Relaxed structures from a DFT study of OH adsorbed on bare AlN(10-10)

They can include metastable forms and reference structures, such as a clean host or a free molecule. Learned potentials proposed many of the starting structures, and made any amorphous part.

A slab (Al48HN48O, net moment 1 μB), relaxed in r2SCAN+rVV10 with the first 48 atoms held:
98
Lattice="10.556 0 0 -4.6852 8.7729 0 0 0 26" pbc="T T F"
N 8.3 0.931 5.001
N 0.482 2.393 5
N 3.22 3.856 5
N 5.958 5.318 5
N -1.861 6.78 5
N 0.877 8.242 5
Al 1.306 0.851 5.201
Al 4.044 2.313 5.201
Al 6.782 3.775 5.202
Al -1.037 5.237 5.201
Al 1.701 6.699 5.201
Al 4.439 8.161 5.201
Al 6.656 0.716 5.763
N 3.024 0.928 5.84
Al -1.162 2.178 5.763
N 5.762 2.39 5.841
Al 1.576 3.64 5.763
N -2.057 3.853 5.841
Al 4.313 5.102 5.763
N 0.681 5.315 5.84
Al -3.505 6.564 5.763
N 3.419 6.777 5.84
Al -0.767 8.026 5.763
N -4.399 8.239 5.84
N 6.92 0.221 7.64
N -0.898 1.683 7.64
N 1.84 3.146 7.64
N 4.577 4.608 7.64
N -3.241 6.07 7.64
N -0.503 7.532 7.64
Al -0.009 0.019 7.68
Al 2.728 1.482 7.68
Al 5.466 2.944 7.681
Al -2.352 4.406 7.681
Al 0.386 5.868 7.68
Al 3.123 7.33 7.68
Al 5.277 0.003 8.512
N 1.644 0.218 8.535
Al 8.015 1.465 8.512
N 4.381 1.681 8.535
Al 0.197 2.927 8.512
N 7.119 3.143 8.536
Al 2.934 4.389 8.512
N -0.699 4.605 8.535
Al 5.673 5.851 8.512
N 2.038 6.067 8.535
Al -2.146 7.314 8.512
N 4.777 7.529 8.535
Al 1.367 0.737 10.336
N 8.288 0.946 10.326
Al 4.113 2.198 10.34
N 0.472 2.412 10.325
Al 6.84 3.664 10.347
N 3.214 3.873 10.326
Al -0.977 5.125 10.344
N 5.95 5.343 10.324
Al 1.761 6.589 10.346
N -1.87 6.798 10.313
Al 4.495 8.04 10.34
N 0.86 8.263 10.324
Al 6.631 0.747 11.186
N 3.007 0.948 11.209
Al 9.368 2.217 11.171
N 5.747 2.416 11.222
Al 1.557 3.683 11.171
N -2.07 3.876 11.213
Al 4.302 5.141 11.186
N 0.67 5.339 11.212
Al -3.502 6.594 11.204
N 3.406 6.803 11.222
Al -0.793 8.041 11.204
N -4.407 8.264 11.209
N 6.928 0.199 13.029
Al 2.801 1.487 13.033
N -0.885 1.657 13.021
N 1.854 3.12 13.021
N 4.591 4.589 13.029
N -3.226 6.061 13.005
N -0.503 7.514 13.004
Al 5.816 8.736 13.033
Al 5.487 2.914 13.104
Al 8.206 4.389 13.086
Al 0.398 5.857 13.086
Al 3.137 7.296 13.104
Al 0.121 3.069 13.624
N 1.684 0.142 13.668
Al 5.202 0.096 13.677
Al 7.946 1.586 13.664
Al 2.873 4.514 13.664
Al 5.636 5.966 13.676
N -0.697 4.601 13.838
N 4.395 1.66 13.866
N 7.131 3.13 13.859
N 2.043 6.05 13.858
N 4.786 7.506 13.865
Al -2.12 7.265 13.963
O -1.975 7 15.651
H -1.541 6.189 15.925

A slab (Al48HN48O, net moment 1 μB), relaxed in r2SCAN+rVV10 with the first 48 atoms held:
98
Lattice="10.556 0 0 -4.6852 8.7729 0 0 0 26" pbc="T T F"
N 8.3 0.931 5.001
N 0.482 2.393 5
N 3.22 3.856 5
N 5.958 5.318 5
N -1.861 6.78 5
N 0.877 8.242 5
Al 1.306 0.851 5.201
Al 4.044 2.313 5.201
Al 6.782 3.775 5.202
Al -1.037 5.237 5.201
Al 1.701 6.699 5.201
Al 4.439 8.161 5.201
Al 6.656 0.716 5.763
N 3.024 0.928 5.84
Al -1.162 2.178 5.763
N 5.762 2.39 5.841
Al 1.576 3.64 5.763
N -2.057 3.853 5.841
Al 4.313 5.102 5.763
N 0.681 5.315 5.84
Al -3.505 6.564 5.763
N 3.419 6.777 5.84
Al -0.767 8.026 5.763
N -4.399 8.239 5.84
N 6.92 0.221 7.64
N -0.898 1.683 7.64
N 1.84 3.146 7.64
N 4.577 4.608 7.64
N -3.241 6.07 7.64
N -0.503 7.532 7.64
Al -0.009 0.019 7.68
Al 2.728 1.482 7.68
Al 5.466 2.944 7.681
Al -2.352 4.406 7.681
Al 0.386 5.868 7.68
Al 3.123 7.33 7.68
Al 5.277 0.003 8.512
N 1.644 0.218 8.535
Al 8.015 1.465 8.512
N 4.381 1.681 8.535
Al 0.197 2.927 8.512
N 7.119 3.143 8.536
Al 2.934 4.389 8.512
N -0.699 4.605 8.535
Al 5.673 5.851 8.512
N 2.038 6.067 8.535
Al -2.146 7.314 8.512
N 4.777 7.529 8.535
Al 1.367 0.736 10.336
N 8.288 0.945 10.325
Al 4.113 2.198 10.339
N 0.472 2.412 10.326
Al 6.839 3.664 10.347
N 3.214 3.873 10.325
Al -0.977 5.125 10.345
N 5.95 5.343 10.326
Al 1.762 6.59 10.346
N -1.87 6.798 10.315
Al 4.496 8.04 10.339
N 0.86 8.263 10.325
Al 6.631 0.747 11.185
N 3.009 0.947 11.208
Al 9.366 2.219 11.169
N 5.746 2.415 11.223
Al 1.556 3.686 11.169
N 8.482 3.876 11.21
Al 4.302 5.14 11.185
N 0.671 5.342 11.21
Al -3.5 6.592 11.207
N 3.407 6.803 11.222
Al -0.793 8.038 11.207
N -4.407 8.261 11.208
N 6.929 0.198 13.028
Al 2.802 1.491 13.029
N 9.667 1.655 13.017
N 1.858 3.122 13.017
N 4.592 4.587 13.028
N -3.222 6.059 13.012
N -0.505 7.511 13.012
Al 5.812 8.736 13.029
Al 5.486 2.912 13.104
Al 8.207 4.387 13.089
Al 0.399 5.855 13.089
Al 3.139 7.296 13.104
N 1.68 0.15 13.649
Al 0.123 3.065 13.618
Al 5.204 0.093 13.675
Al 7.945 1.587 13.661
Al 2.872 4.516 13.661
Al 5.638 5.962 13.676
N -0.693 4.593 13.816
N 4.395 1.656 13.87
N 7.128 3.128 13.857
N 2.045 6.052 13.857
N 4.789 7.504 13.87
Al -2.127 7.278 13.956
O -2.002 7.038 15.654
H -2.342 7.673 16.282

A slab (Al48HN48O, net moment 1 μB), relaxed in r2SCAN+rVV10 with the first 48 atoms held:
98
Lattice="10.556 0 0 -4.6852 8.7729 0 0 0 26" pbc="T T F"
N 8.3 0.931 5.001
N 0.482 2.393 5
N 3.22 3.856 5
N 5.958 5.318 5
N -1.861 6.78 5
N 0.877 8.242 5
Al 1.306 0.851 5.201
Al 4.044 2.313 5.201
Al 6.782 3.775 5.202
Al -1.037 5.237 5.201
Al 1.701 6.699 5.201
Al 4.439 8.161 5.201
Al 6.656 0.716 5.763
N 3.024 0.928 5.84
Al -1.162 2.178 5.763
N 5.762 2.39 5.841
Al 1.576 3.64 5.763
N -2.057 3.853 5.841
Al 4.313 5.102 5.763
N 0.681 5.315 5.84
Al -3.505 6.564 5.763
N 3.419 6.777 5.84
Al -0.767 8.026 5.763
N -4.399 8.239 5.84
N 6.92 0.221 7.64
N -0.898 1.683 7.64
N 1.84 3.146 7.64
N 4.577 4.608 7.64
N -3.241 6.07 7.64
N -0.503 7.532 7.64
Al -0.009 0.019 7.68
Al 2.728 1.482 7.68
Al 5.466 2.944 7.681
Al -2.352 4.406 7.681
Al 0.386 5.868 7.68
Al 3.123 7.33 7.68
Al 5.277 0.003 8.512
N 1.644 0.218 8.535
Al 8.015 1.465 8.512
N 4.381 1.681 8.535
Al 0.197 2.927 8.512
N 7.119 3.143 8.536
Al 2.934 4.389 8.512
N -0.699 4.605 8.535
Al 5.673 5.851 8.512
N 2.038 6.067 8.535
Al -2.146 7.314 8.512
N 4.777 7.529 8.535
Al 1.372 0.741 10.332
N 8.281 0.94 10.324
N 0.488 2.418 10.325
Al 6.837 3.66 10.343
N 3.225 3.885 10.349
Al -0.977 5.125 10.341
N 5.938 5.328 10.296
N -1.863 6.801 10.3
Al 4.487 8.036 10.335
N 0.849 8.259 10.345
Al 4.113 2.203 10.351
Al 1.766 6.586 10.354
Al 7.031 6.59 11.134
Al 6.625 0.751 11.191
N 3.007 0.943 11.233
Al -1.178 2.206 11.153
N 5.742 2.423 11.239
Al 1.566 3.693 11.182
N 8.497 3.852 11.182
Al 4.334 5.147 11.24
N 0.664 5.348 11.227
N 3.411 6.798 11.23
Al -0.809 8.028 11.227
N -4.412 8.27 11.181
N 7.325 6.005 12.834
N 6.923 0.186 13.026
N -0.871 1.665 13.002
N 1.863 3.134 13.044
Al 8.203 4.365 13.032
Al 5.811 8.736 12.999
Al 2.799 1.493 13.058
Al 5.494 2.938 13.136
N 4.646 4.639 13.117
Al 0.397 5.854 13.106
Al 3.162 7.288 13.108
N -0.556 7.496 13.1
Al 0.115 3.085 13.618
N 1.683 0.124 13.676
Al 5.202 0.101 13.673
Al 7.961 1.566 13.651
Al 2.904 4.532 13.685
N -0.719 4.61 13.838
N 4.398 1.663 13.889
N 7.155 3.111 13.856
Al 5.786 6.018 13.878
N 2.043 6.057 13.873
Al -2.27 7.173 13.874
N 4.799 7.529 13.866
O -3.357 6.48 15.242
H -3.592 6.956 16.043
